Relaxed crystal structures

YBi2O4Cl (P4/mmm), relaxed in r2SCAN+D4:
{"group": "P4/mmm", "cell": {"a": 3.851, "c": 8.912}, "sites": [["Y", "1a", 0, 0, 0], ["Bi", "2h", 0.5, 0.5, 0.279], ["O", "4i", 0, 0.5, 0.1546], ["Cl", "1b", 0, 0, 0.5]]}

YBiO3 (R-3), relaxed in r2SCAN+D4:
{"group": "R-3", "cell": {"a": 5.766, "c": 17.422}, "sites": [["Bi", "6c", 0, 0, 0.1228], ["Y", "6c", 0, 0, 0.3413], ["O", "18f", 0.3386, 0.0131, 0.0684]]}

BiScO3 (R-3), relaxed in r2SCAN+D4:
{"group": "R-3", "cell": {"a": 5.416, "c": 18.245}, "sites": [["Bi", "6c", 0, 0, 0.1147], ["Sc", "6c", 0, 0, 0.3357], ["O", "18f", 0.347, 0.0038, 0.062]]}

Li3BiO3 (P-3), relaxed in r2SCAN+D4:
{"group": "P-3", "cell": {"a": 5.697, "c": 6.792}, "sites": [["Bi", "2d", "1/3", "2/3", 0.3561], ["O", "6g", 0.3228, 0.9554, 0.1782], ["Li", "6g", 0.3535, 0.2895, 0.1129]]}

BiAlO3 (R-3), relaxed in r2SCAN+D4:
{"group": "R-3", "cell": {"a": 4.973, "c": 19.906}, "sites": [["Bi", "6c", 0, 0, 0.1026], ["Al", "6c", 0, 0, 0.3334], ["O", "18f", 0.3654, 0.0002, 0.0522]]}

LiBiO2 (C2/c), relaxed in r2SCAN+D4:
{"group": "C2/c", "cell": {"a": 18.626, "b": 5.235, "c": 4.868, "beta": 104.66}, "sites": [["Li", "8f", 0.2488, 0.0005, 0.4984], ["Bi", "8f", 0.0897, 0.2435, 0.5905], ["O", "8f", 0.0827, 0.154, 0.1505], ["O", "8f", 0.203, 0.2537, 0.7053]]}

YBiO3 (P4/nmm), relaxed in r2SCAN+D4:
{"group": "P4/nmm", "origin": 2, "cell": {"a": 3.861, "c": 10.479}, "sites": [["O", "2a", 0.75, 0.25, 0], ["Y", "2c", 0.25, 0.25, 0.1089], ["O", "4f", 0.75, 0.25, 0.2673], ["Bi", "2c", 0.25, 0.25, 0.6395]]}

LaBiO3 (P4/nmm), relaxed in r2SCAN+D4:
{"group": "P4/nmm", "origin": 2, "cell": {"a": 4.014, "c": 10.555}, "sites": [["La", "2c", 0.25, 0.25, 0.1205], ["Bi", "2c", 0.25, 0.25, 0.6261], ["O", "2a", 0.75, 0.25, 0], ["O", "4f", 0.75, 0.25, 0.2894]]}

BiAl3O6 (P-3), relaxed in r2SCAN+D4:
{"group": "P-3", "cell": {"a": 4.839, "c": 11.237}, "sites": [["Bi", "2d", "1/3", "2/3", 0.3781], ["Al", "2d", "1/3", "2/3", 0.0251], ["Al", "2c", 0, 0, 0.1806], ["Al", "2d", "2/3", "1/3", 0.2044], ["O", "6g", 0.3576, 0.3324, 0.0962], ["O", "6g", 0.3245, 0.0295, 0.2864]]}
